Relaxed surfaces of HfNiSi (Pnma)

Miller indices refer to the conventional cell with roughly a = 6.4 Å, b = 3.8 Å, c = 7.2 Å. A slab's termination, or an adsorbate's site, needn't be the most stable one. Unless it was free, the lattice is the bulk crystal's, which may come from another functional.

A (210) slab (12 Hf, 12 Ni and 12 Si atoms), relaxed in r2SCAN:
36
Lattice="7.179 0 0 0 9.887 0 0 0 21.3158" pbc="T T F"
Si 2.711 2.465 7.484
Si 0.879 7.408 7.484
Hf 1.392 4.816 7.793
Hf 2.197 9.76 7.793
Ni 0.509 1.977 8.296
Ni 3.08 6.921 8.296
Ni 4.009 4.19 8.479
Ni 6.76 9.133 8.479
Hf 4.949 1.475 8.731
Si 6.332 3.774 8.726
Hf 5.819 6.419 8.731
Si 4.437 8.718 8.726
Si 0.8 0.447 9.991
Si 2.79 5.391 9.991
Hf 2.21 2.757 10.214
Hf 1.38 7.701 10.214
Ni 0.458 4.771 10.509
Ni 3.132 9.714 10.509
Ni 6.721 2.24 10.807
Ni 4.047 7.183 10.807
Hf 4.969 4.254 11.102
Hf 5.799 9.197 11.102
Si 4.389 1.62 11.324
Si 6.379 6.564 11.324
Hf 1.36 0.592 12.585
Si 0.847 3.236 12.59
Hf 2.23 5.536 12.585
Si 2.742 8.18 12.59
Ni 3.17 2.821 12.837
Ni 0.419 7.765 12.837
Ni 4.099 0.09 13.02
Ni 6.67 5.033 13.02
Hf 5.787 2.194 13.523
Hf 4.982 7.138 13.523
Si 4.468 4.546 13.832
Si 6.3 9.489 13.832

A (210) slab with S added as an adsorbate (12 Hf, 12 Ni, 1 S and 12 Si atoms), relaxed in r2SCAN with the first 18 atoms held:
37
Lattice="7.179 0 0 0 9.887 0 0 0 21.3158" pbc="T T F"
Si 2.711 2.465 6.234
Si 0.879 7.408 6.234
Hf 1.392 4.816 6.543
Hf 2.197 9.76 6.543
Ni 0.509 1.977 7.046
Ni 3.08 6.921 7.046
Ni 4.009 4.19 7.229
Ni 6.76 9.133 7.229
Hf 4.949 1.475 7.481
Si 6.332 3.774 7.476
Hf 5.819 6.419 7.481
Si 4.437 8.718 7.476
Si 0.8 0.447 8.741
Si 2.79 5.391 8.741
Hf 2.21 2.757 8.964
Hf 1.38 7.701 8.964
Ni 0.458 4.771 9.259
Ni 3.132 9.714 9.259
Ni 4.059 7.157 9.529
Ni 6.72 2.215 9.554
Hf 4.964 4.245 9.854
Hf 5.808 9.193 9.855
Si 4.408 1.617 10.075
Si 6.382 6.563 10.074
Si 2.771 8.184 11.247
Si 0.746 3.263 11.293
Hf 2.193 5.549 11.321
Hf 1.443 0.665 11.486
Ni 3.127 2.948 11.586
Ni 0.458 7.781 11.571
Ni 6.648 5.074 11.786
Ni 4.154 9.881 11.845
Hf 5.012 7.189 12.276
Hf 5.647 2.212 12.368
Si 4.466 4.645 12.563
Si 6.381 9.499 12.551
S 3.184 1.417 13.253

A (210) slab with S added as an adsorbate (12 Hf, 12 Ni, 1 S and 12 Si atoms), relaxed in r2SCAN with the first 18 atoms held:
37
Lattice="7.179 0 0 0 9.887 0 0 0 21.3158" pbc="T T F"
Si 2.711 2.465 6.234
Si 0.879 7.408 6.234
Hf 1.392 4.816 6.543
Hf 2.197 9.76 6.543
Ni 0.509 1.977 7.046
Ni 3.08 6.921 7.046
Ni 4.009 4.19 7.229
Ni 6.76 9.133 7.229
Hf 4.949 1.475 7.481
Si 6.332 3.774 7.476
Hf 5.819 6.419 7.481
Si 4.437 8.718 7.476
Si 0.8 0.447 8.741
Si 2.79 5.391 8.741
Hf 2.21 2.757 8.964
Hf 1.38 7.701 8.964
Ni 0.458 4.771 9.259
Ni 3.132 9.714 9.259
Ni 4.058 7.162 9.549
Ni 6.731 2.244 9.563
Hf 4.96 4.277 9.868
Hf 5.805 9.199 9.852
Si 4.402 1.625 10.066
Si 6.387 6.572 10.085
Si 2.776 8.231 11.244
Hf 1.387 0.613 11.327
Si 0.866 3.271 11.323
Hf 2.243 5.58 11.425
Ni 3.186 2.797 11.585
Ni 0.46 7.772 11.575
Ni 4.133 0.095 11.777
Ni 6.654 5.042 11.788
Hf 5.85 2.115 12.254
Hf 4.975 7.177 12.3
Si 4.557 4.39 12.603
Si 6.353 9.464 12.596
S 3.405 5.841 13.764
